Relaxed structures from a DFT study of As on Ir's site at the top of the slip by 1/6[11-2] on (111) in Ir (Fm-3m)

They can include metastable forms and reference structures, such as a clean host or a free molecule. Learned potentials proposed many of the starting structures, and made any amorphous part.

A guest at one site (AsIr119), relaxed in r2SCAN with the slip held:
120
Lattice="8.1569 -4.7094 0 0 9.4187 0 -0.571 1.2401 22.2693" pbc="T T T"
Ir 5.439 -1.571 1.074
Ir 1.36 0.785 1.073
Ir 4.079 0.785 1.075
Ir 6.797 0.784 1.075
Ir -0.002 3.14 1.077
Ir 2.719 3.14 1.075
Ir 5.439 3.14 1.076
Ir 1.359 5.495 1.073
Ir 4.078 5.495 1.074
Ir 6.797 5.493 1.074
Ir -0.001 7.849 1.073
Ir 2.719 7.848 1.078
Ir 4.077 -0.785 3.291
Ir 6.793 -0.783 3.302
Ir 0 1.571 3.289
Ir 2.719 1.57 3.298
Ir 5.437 1.572 3.292
Ir 1.359 3.925 3.291
Ir 4.08 3.923 3.292
Ir 6.801 3.926 3.302
Ir 0 6.278 3.292
Ir 2.719 6.275 3.302
Ir 5.438 6.278 3.291
Ir 1.361 8.634 3.288
Ir 6.799 -2.36 5.515
Ir 2.72 0 5.513
Ir 5.444 -0.001 5.507
Ir 1.359 2.357 5.513
Ir 4.079 2.355 5.515
Ir 6.795 2.351 5.518
Ir 0.004 4.71 5.517
Ir 2.721 4.715 5.507
Ir 5.434 4.709 5.519
Ir 1.357 7.068 5.516
Ir 4.08 7.068 5.516
Ir -0.007 9.414 5.5
Ir 5.444 -1.571 7.728
Ir 1.347 0.779 7.698
Ir 4.079 0.782 7.731
Ir 6.8 0.784 7.732
Ir 0.009 3.136 7.736
Ir 2.715 3.144 7.731
Ir 5.428 3.133 7.745
Ir 1.363 5.501 7.728
Ir 4.08 5.495 7.732
Ir 6.799 5.491 7.732
Ir -0.002 7.851 7.733
Ir 2.721 7.858 7.737
Ir 4.086 -0.84 9.926
Ir 6.786 -0.787 9.939
Ir 0.008 1.574 9.935
Ir 5.432 1.566 9.949
Ir 4.07 3.922 9.949
Ir 6.801 3.926 9.943
Ir 1.313 3.96 9.923
Ir -0.002 6.29 9.94
Ir 2.714 6.27 9.938
Ir 5.444 6.272 9.939
Ir 1.367 8.644 9.937
As 2.766 1.588 9.985
Ir 2.15 2.82 12.242
Ir 4.867 -1.9 12.263
Ir 7.585 -1.895 12.262
Ir 0.774 0.448 12.265
Ir 3.518 0.448 12.251
Ir 6.229 0.455 12.268
Ir 4.869 2.81 12.276
Ir 7.582 2.812 12.269
Ir 0.789 5.163 12.264
Ir 3.508 5.169 12.267
Ir 6.225 5.161 12.269
Ir 2.149 7.518 12.261
Ir 7.586 -3.465 14.468
Ir 3.505 -1.117 14.474
Ir 6.223 -1.116 14.469
Ir 2.146 1.24 14.456
Ir 4.868 1.243 14.473
Ir 7.584 1.24 14.469
Ir 0.787 3.595 14.474
Ir 3.508 3.592 14.471
Ir 6.234 3.599 14.481
Ir 2.145 5.948 14.468
Ir 4.867 5.948 14.469
Ir 0.793 8.303 14.469
Ir 6.226 -2.684 16.686
Ir 2.147 -0.327 16.683
Ir 4.867 -0.33 16.686
Ir 7.59 -0.332 16.678
Ir 0.79 2.023 16.684
Ir 3.506 2.025 16.682
Ir 6.224 2.025 16.686
Ir 2.149 4.379 16.686
Ir 4.866 4.38 16.685
Ir 7.587 4.38 16.687
Ir 0.789 6.733 16.686
Ir 3.505 6.739 16.677
Ir 4.867 -1.9 18.905
Ir 7.585 -1.899 18.906
Ir 0.789 0.455 18.904
Ir 3.509 0.454 18.906
Ir 6.227 0.455 18.906
Ir 2.149 2.81 18.905
Ir 4.866 2.81 18.903
Ir 7.586 2.809 18.905
Ir 0.788 5.164 18.906
Ir 3.508 5.166 18.904
Ir 6.225 5.165 18.907
Ir 2.148 7.52 18.907
Ir 7.586 -3.469 21.124
Ir 3.508 -1.114 21.126
Ir 6.227 -1.115 21.124
Ir 2.148 1.241 21.124
Ir 4.866 1.242 21.127
Ir 7.586 1.24 21.125
Ir 0.79 3.595 21.123
Ir 3.507 3.593 21.124
Ir 6.225 3.595 21.125
Ir 2.147 5.949 21.123
Ir 4.866 5.95 21.125
Ir 0.789 8.304 21.125

A guest at one site (AsIr119), relaxed in r2SCAN with the slip held:
120
Lattice="8.1569 -4.7094 0 0 9.4187 0 -0.571 1.2401 22.2693" pbc="T T T"
Ir 5.432 -1.567 1.082
Ir 1.359 0.785 1.074
Ir 4.078 0.787 1.069
Ir 6.798 0.785 1.073
Ir 0 3.14 1.068
Ir 2.719 3.139 1.069
Ir 5.443 3.142 1.085
Ir 1.36 5.49 1.083
Ir 4.078 5.494 1.072
Ir 6.797 5.495 1.069
Ir 0 7.848 1.068
Ir 2.718 7.848 1.069
Ir 4.082 -0.787 3.285
Ir 6.802 -0.785 3.294
Ir 0 1.571 3.289
Ir 2.717 1.569 3.29
Ir 5.434 1.566 3.294
Ir 1.36 3.928 3.285
Ir 4.074 3.924 3.295
Ir 6.795 3.923 3.285
Ir -0.001 6.283 3.294
Ir 2.721 6.283 3.293
Ir 5.44 6.276 3.293
Ir 1.36 8.635 3.289
Ir 6.807 -2.36 5.519
Ir 2.722 -0.003 5.501
Ir 5.441 -0.004 5.512
Ir 4.069 2.348 5.521
Ir 1.359 2.362 5.501
Ir 6.794 2.353 5.513
Ir 0.001 4.713 5.514
Ir 2.718 4.714 5.512
Ir 5.435 4.707 5.513
Ir 1.36 7.075 5.52
Ir 4.082 7.064 5.513
Ir -0.004 9.415 5.501
Ir 5.439 -1.569 7.733
Ir 4.082 0.78 7.732
Ir 6.795 0.784 7.732
Ir -0.003 3.148 7.728
Ir 2.718 3.146 7.731
Ir 5.439 3.14 7.729
Ir 1.36 5.495 7.733
Ir 4.075 5.492 7.732
Ir 6.786 5.49 7.722
Ir -0.009 7.84 7.722
Ir 2.725 7.842 7.73
As 1.377 0.797 7.86
Ir 4.067 -0.778 9.936
Ir 6.79 -0.784 9.94
Ir 5.443 1.571 9.939
Ir 1.359 3.912 9.935
Ir 4.084 3.929 9.939
Ir 6.806 3.93 9.928
Ir -0.002 6.274 9.936
Ir 2.717 6.273 9.942
Ir 5.432 6.281 9.935
Ir 1.353 8.619 9.949
Ir -0.016 1.569 9.952
Ir 2.751 1.589 9.971
Ir 4.867 -1.899 12.263
Ir 7.587 -1.895 12.272
Ir 3.507 0.45 12.271
Ir 0.791 0.458 12.258
Ir 6.224 0.46 12.262
Ir 2.143 2.812 12.271
Ir 4.863 2.807 12.265
Ir 7.587 2.81 12.255
Ir 0.789 5.164 12.263
Ir 3.51 5.159 12.262
Ir 6.226 5.166 12.255
Ir 2.152 7.518 12.273
Ir 7.586 -3.471 14.466
Ir 3.508 -1.117 14.475
Ir 6.228 -1.115 14.464
Ir 2.147 1.239 14.47
Ir 4.866 1.24 14.469
Ir 7.586 1.241 14.465
Ir 0.787 3.597 14.474
Ir 3.507 3.595 14.469
Ir 6.228 3.596 14.467
Ir 4.868 5.948 14.465
Ir 2.149 5.952 14.463
Ir 0.786 8.304 14.465
Ir 6.226 -2.684 16.683
Ir 2.148 -0.33 16.684
Ir 4.867 -0.329 16.685
Ir 7.585 -0.329 16.683
Ir 0.788 2.024 16.684
Ir 3.509 2.026 16.682
Ir 6.227 2.025 16.682
Ir 2.147 4.38 16.682
Ir 4.867 4.381 16.684
Ir 7.585 4.379 16.682
Ir 0.788 6.735 16.685
Ir 3.507 6.733 16.683
Ir 4.867 -1.9 18.905
Ir 7.587 -1.899 18.902
Ir 0.788 0.456 18.902
Ir 3.507 0.456 18.905
Ir 6.227 0.456 18.905
Ir 2.147 2.809 18.902
Ir 4.866 2.81 18.905
Ir 7.586 2.81 18.906
Ir 0.789 5.165 18.904
Ir 3.508 5.164 18.906
Ir 6.226 5.164 18.904
Ir 2.148 7.519 18.906
Ir 7.586 -3.469 21.122
Ir 3.509 -1.115 21.123
Ir 6.226 -1.114 21.125
Ir 2.147 1.241 21.122
Ir 4.867 1.239 21.124
Ir 7.586 1.241 21.123
Ir 0.788 3.595 21.122
Ir 3.508 3.595 21.125
Ir 6.225 3.595 21.123
Ir 2.148 5.95 21.123
Ir 4.867 5.949 21.124
Ir 0.789 8.302 21.125

A guest at one site (AsIr119), relaxed in r2SCAN with the slip held:
120
Lattice="8.1569 -4.7094 0 0 9.4187 0 -0.571 1.2401 22.2693" pbc="T T T"
Ir 5.44 -1.573 1.075
Ir 1.36 0.785 1.069
Ir 4.083 0.782 1.064
Ir 6.802 0.784 1.076
Ir 0 3.141 1.069
Ir 2.719 3.14 1.071
Ir 5.435 3.136 1.075
Ir 1.36 5.499 1.064
Ir 4.074 5.494 1.076
Ir 6.792 5.491 1.066
Ir -0.002 7.853 1.076
Ir 2.721 7.853 1.075
Ir 4.082 -0.785 3.294
Ir 6.805 -0.79 3.299
Ir -0.008 1.565 3.277
Ir 2.725 1.566 3.279
Ir 5.441 1.567 3.294
Ir 1.36 3.935 3.279
Ir 4.072 3.919 3.301
Ir 6.794 3.924 3.293
Ir 0 6.283 3.295
Ir 2.718 6.282 3.294
Ir 5.435 6.277 3.294
Ir 1.36 8.641 3.3
Ir 6.791 -2.354 5.518
Ir 2.724 -0.004 5.517
Ir 5.439 -0.001 5.517
As 1.348 2.349 5.515
Ir 4.087 2.356 5.518
Ir 6.799 2.356 5.519
Ir -0.002 4.714 5.515
Ir 2.724 4.717 5.516
Ir 5.437 4.709 5.517
Ir 1.359 7.064 5.517
Ir 4.079 7.064 5.519
Ir -0.003 9.414 5.517
Ir 5.435 -1.564 7.736
Ir 4.072 0.788 7.729
Ir 6.795 0.786 7.735
Ir 2.722 3.142 7.743
Ir 5.442 3.144 7.735
Ir 1.358 5.488 7.728
Ir 4.083 5.495 7.735
Ir 6.804 5.499 7.731
Ir 0.002 7.845 7.736
Ir 2.719 7.847 7.735
Ir 1.358 0.777 7.752
Ir -0.006 3.14 7.752
Ir 4.072 -0.786 9.94
Ir 6.801 -0.777 9.95
Ir -0.006 1.567 9.948
Ir 2.721 1.57 9.944
Ir 5.438 1.573 9.937
Ir 1.359 3.925 9.945
Ir 4.07 3.921 9.946
Ir 6.8 3.926 9.939
Ir -0.004 6.275 9.94
Ir 2.722 6.276 9.936
Ir 5.441 6.281 9.94
Ir 1.369 8.633 9.95
Ir 4.868 -1.901 12.263
Ir 7.585 -1.897 12.269
Ir 6.225 0.45 12.255
Ir 0.79 0.454 12.267
Ir 3.509 0.457 12.266
Ir 2.147 2.809 12.262
Ir 4.869 2.813 12.263
Ir 7.585 2.81 12.264
Ir 0.791 5.164 12.266
Ir 3.509 5.164 12.264
Ir 6.227 5.166 12.261
Ir 2.142 7.521 12.255
Ir 7.584 -3.471 14.467
Ir 3.507 -1.115 14.464
Ir 6.225 -1.114 14.468
Ir 2.149 1.24 14.468
Ir 4.868 1.241 14.467
Ir 7.584 1.239 14.464
Ir 0.79 3.597 14.468
Ir 3.508 3.595 14.466
Ir 6.227 3.595 14.467
Ir 2.149 5.949 14.465
Ir 4.866 5.95 14.469
Ir 0.789 8.304 14.47
Ir 6.227 -2.683 16.684
Ir 2.148 -0.329 16.685
Ir 4.867 -0.33 16.684
Ir 7.587 -0.33 16.682
Ir 0.788 2.025 16.681
Ir 3.506 2.026 16.685
Ir 6.227 2.025 16.683
Ir 2.147 4.379 16.683
Ir 4.867 4.379 16.684
Ir 7.586 4.379 16.685
Ir 0.788 6.734 16.683
Ir 3.507 6.735 16.683
Ir 4.866 -1.901 18.904
Ir 7.586 -1.899 18.904
Ir 0.789 0.453 18.906
Ir 3.509 0.455 18.904
Ir 6.225 0.456 18.905
Ir 2.148 2.81 18.902
Ir 4.868 2.809 18.904
Ir 7.586 2.811 18.904
Ir 0.789 5.165 18.904
Ir 3.509 5.165 18.907
Ir 6.225 5.164 18.903
Ir 2.148 7.52 18.903
Ir 7.586 -3.47 21.119
Ir 3.507 -1.115 21.122
Ir 6.227 -1.114 21.12
Ir 2.148 1.24 21.119
Ir 4.863 1.242 21.131
Ir 7.586 1.24 21.119
Ir 0.788 3.595 21.124
Ir 3.507 3.596 21.12
Ir 6.227 3.594 21.123
Ir 2.148 5.948 21.12
Ir 4.871 5.952 21.131
Ir 0.789 8.301 21.132

A guest at one site (AsIr119), relaxed in r2SCAN with the slip held:
120
Lattice="8.1569 -4.7094 0 0 9.4187 0 -0.571 1.2401 22.2693" pbc="T T T"
Ir 5.442 -1.571 1.073
Ir 1.352 0.78 1.06
Ir 4.085 0.781 1.059
Ir 6.8 0.781 1.073
Ir 0.008 3.135 1.079
Ir 2.719 3.15 1.06
Ir 5.431 3.135 1.08
Ir 1.36 5.498 1.073
Ir 4.077 5.497 1.073
Ir 6.794 5.492 1.074
Ir -0.003 7.848 1.073
Ir 2.72 7.858 1.08
Ir 4.081 -0.791 3.297
Ir 6.797 -0.785 3.295
Ir -0.008 1.57 3.295
As 2.721 1.57 3.291
Ir 5.446 1.57 3.297
Ir 1.354 3.93 3.295
Ir 4.082 3.931 3.295
Ir 6.798 3.924 3.295
Ir 0.001 6.28 3.295
Ir 2.719 6.279 3.295
Ir 5.438 6.278 3.295
Ir 1.356 8.627 3.295
Ir 6.797 -2.352 5.52
Ir 2.72 -0.011 5.535
Ir 5.43 0.004 5.514
Ir 1.354 2.36 5.533
Ir 4.085 2.358 5.535
Ir 6.8 2.357 5.519
Ir -0.005 4.71 5.519
Ir 2.719 4.7 5.512
Ir 5.441 4.71 5.519
Ir 1.36 7.063 5.519
Ir 4.078 7.06 5.518
Ir 0.007 9.424 5.513
Ir 5.435 -1.57 7.733
Ir 1.362 0.786 7.739
Ir 4.078 0.783 7.74
Ir 6.794 0.789 7.734
Ir -0.008 3.142 7.745
Ir 2.717 3.139 7.739
Ir 5.447 3.145 7.744
Ir 1.359 5.491 7.733
Ir 4.079 5.49 7.733
Ir 6.8 5.498 7.735
Ir 0.004 7.848 7.734
Ir 2.717 7.842 7.746
Ir 4.08 -0.786 9.945
Ir 6.8 -0.787 9.931
Ir 0.001 1.566 9.945
Ir 2.72 1.572 9.939
Ir 5.437 1.57 9.943
Ir 1.36 3.926 9.944
Ir 4.078 3.924 9.944
Ir 6.793 3.924 9.931
Ir 0.002 6.277 9.942
Ir 2.719 6.283 9.931
Ir 5.438 6.281 9.941
Ir 1.357 8.636 9.945
Ir 4.867 -1.9 12.263
Ir 7.586 -1.899 12.263
Ir 0.787 0.455 12.263
Ir 3.506 0.455 12.263
Ir 6.228 0.455 12.261
Ir 2.147 2.808 12.263
Ir 4.869 2.81 12.261
Ir 7.585 2.81 12.26
Ir 0.788 5.166 12.264
Ir 3.508 5.165 12.259
Ir 6.226 5.164 12.262
Ir 2.148 7.52 12.265
Ir 7.585 -3.469 14.467
Ir 3.507 -1.115 14.468
Ir 6.227 -1.115 14.467
Ir 2.148 1.241 14.465
Ir 4.866 1.241 14.467
Ir 7.586 1.241 14.468
Ir 0.79 3.595 14.465
Ir 3.506 3.594 14.464
Ir 6.227 3.595 14.467
Ir 2.148 5.949 14.466
Ir 4.868 5.95 14.468
Ir 0.789 8.303 14.467
Ir 6.226 -2.685 16.683
Ir 2.148 -0.331 16.684
Ir 4.868 -0.329 16.682
Ir 7.584 -0.329 16.684
Ir 0.789 2.025 16.682
Ir 3.507 2.025 16.681
Ir 6.227 2.025 16.682
Ir 2.148 4.38 16.682
Ir 4.868 4.38 16.684
Ir 7.585 4.38 16.681
Ir 0.789 6.735 16.683
Ir 3.508 6.734 16.681
Ir 4.867 -1.9 18.903
Ir 7.586 -1.899 18.9
Ir 0.789 0.454 18.899
Ir 3.506 0.455 18.899
Ir 6.224 0.457 18.911
Ir 2.148 2.811 18.904
Ir 4.867 2.811 18.9
Ir 7.586 2.81 18.903
Ir 0.789 5.164 18.899
Ir 3.508 5.164 18.9
Ir 6.23 5.166 18.911
Ir 2.148 7.516 18.911
Ir 7.58 -3.473 21.112
Ir 3.509 -1.11 21.125
Ir 6.229 -1.119 21.125
Ir 2.149 1.241 21.119
Ir 4.873 1.237 21.112
Ir 7.59 1.24 21.125
Ir 0.788 3.595 21.119
Ir 3.507 3.595 21.12
Ir 6.223 3.591 21.124
Ir 4.863 5.949 21.126
Ir 2.148 5.955 21.113
Ir 0.787 8.309 21.126

A guest at one site (AsIr119), relaxed in r2SCAN with the slip held:
120
Lattice="8.1569 -4.7094 0 0 9.4187 0 -0.571 1.2401 22.2693" pbc="T T T"
Ir 5.438 -1.57 1.076
As 1.359 0.784 1.075
Ir 4.086 0.785 1.075
Ir 6.798 0.785 1.075
Ir -0.004 3.147 1.075
Ir 2.721 3.145 1.075
Ir 5.439 3.14 1.076
Ir 1.36 5.494 1.075
Ir 4.077 5.494 1.075
Ir 6.79 5.495 1.076
Ir -0.003 7.844 1.076
Ir 2.723 7.842 1.077
Ir 4.071 -0.781 3.291
Ir 6.792 -0.784 3.297
Ir -0.006 1.572 3.312
Ir 2.728 1.575 3.313
Ir 5.441 1.573 3.298
Ir 1.358 3.916 3.29
Ir 4.082 3.925 3.298
Ir 6.804 3.929 3.291
Ir 0.001 6.276 3.296
Ir 2.718 6.274 3.297
Ir 5.435 6.283 3.297
Ir 1.359 8.624 3.312
Ir 6.792 -2.352 5.529
Ir 2.72 0 5.523
Ir 5.436 0.003 5.517
Ir 1.36 2.355 5.523
Ir 4.083 2.358 5.53
Ir 6.802 2.355 5.517
Ir -0.002 4.705 5.516
Ir 2.72 4.706 5.516
Ir 5.441 4.713 5.517
Ir 1.359 7.058 5.529
Ir 4.073 7.065 5.516
Ir 0 9.419 5.522
Ir 5.441 -1.571 7.727
Ir 1.36 0.785 7.733
Ir 4.08 0.784 7.74
Ir 6.797 0.785 7.737
Ir 0.001 3.14 7.738
Ir 2.719 3.14 7.74
Ir 5.433 3.137 7.727
Ir 1.36 5.498 7.727
Ir 4.078 5.494 7.736
Ir 6.797 5.494 7.739
Ir -0.001 7.85 7.739
Ir 2.72 7.85 7.739
Ir 4.077 -0.788 9.939
Ir 6.796 -0.785 9.939
Ir 0.002 1.571 9.939
Ir 2.719 1.57 9.939
Ir 5.438 1.571 9.94
Ir 1.357 3.925 9.938
Ir 4.08 3.924 9.941
Ir 6.798 3.926 9.938
Ir 0.002 6.278 9.941
Ir 2.719 6.279 9.939
Ir 5.437 6.28 9.939
Ir 1.359 8.635 9.939
Ir 4.868 -1.9 12.261
Ir 7.587 -1.9 12.26
Ir 0.786 0.455 12.259
Ir 3.507 0.458 12.264
Ir 6.227 0.456 12.262
Ir 2.15 2.809 12.262
Ir 4.866 2.81 12.263
Ir 7.586 2.81 12.262
Ir 0.787 5.164 12.261
Ir 3.506 5.164 12.261
Ir 6.226 5.165 12.261
Ir 2.148 7.521 12.262
Ir 7.586 -3.469 14.464
Ir 3.509 -1.115 14.465
Ir 6.224 -1.114 14.467
Ir 2.148 1.241 14.465
Ir 4.868 1.239 14.466
Ir 7.586 1.241 14.466
Ir 0.789 3.594 14.464
Ir 3.511 3.597 14.469
Ir 6.226 3.595 14.465
Ir 2.148 5.95 14.464
Ir 4.865 5.949 14.465
Ir 0.788 8.302 14.467
Ir 6.227 -2.684 16.677
Ir 2.146 -0.33 16.678
Ir 4.864 -0.327 16.69
Ir 7.586 -0.33 16.677
Ir 0.788 2.025 16.683
Ir 3.507 2.026 16.678
Ir 6.226 2.025 16.681
Ir 2.148 4.379 16.678
Ir 4.87 4.382 16.69
Ir 7.587 4.379 16.677
Ir 0.789 6.731 16.691
Ir 3.507 6.734 16.68
Ir 4.87 -1.904 18.905
Ir 7.585 -1.899 18.899
Ir 0.788 0.456 18.899
Ir 3.514 0.452 18.893
Ir 6.231 0.455 18.905
Ir 2.148 2.81 18.9
Ir 4.864 2.806 18.905
Ir 7.584 2.814 18.906
Ir 0.788 5.171 18.894
Ir 3.503 5.164 18.906
Ir 6.221 5.161 18.892
Ir 2.15 7.524 18.906
Ir 7.579 -3.474 21.109
Ir 3.512 -1.116 21.123
Ir 6.234 -1.119 21.129
Ir 2.154 1.238 21.108
Ir 4.869 1.237 21.122
Ir 7.587 1.244 21.123
Ir 0.788 3.604 21.109
Ir 3.501 3.59 21.129
Ir 6.223 3.594 21.122
Ir 4.864 5.946 21.123
Ir 2.147 5.952 21.123
Ir 0.789 8.313 21.129
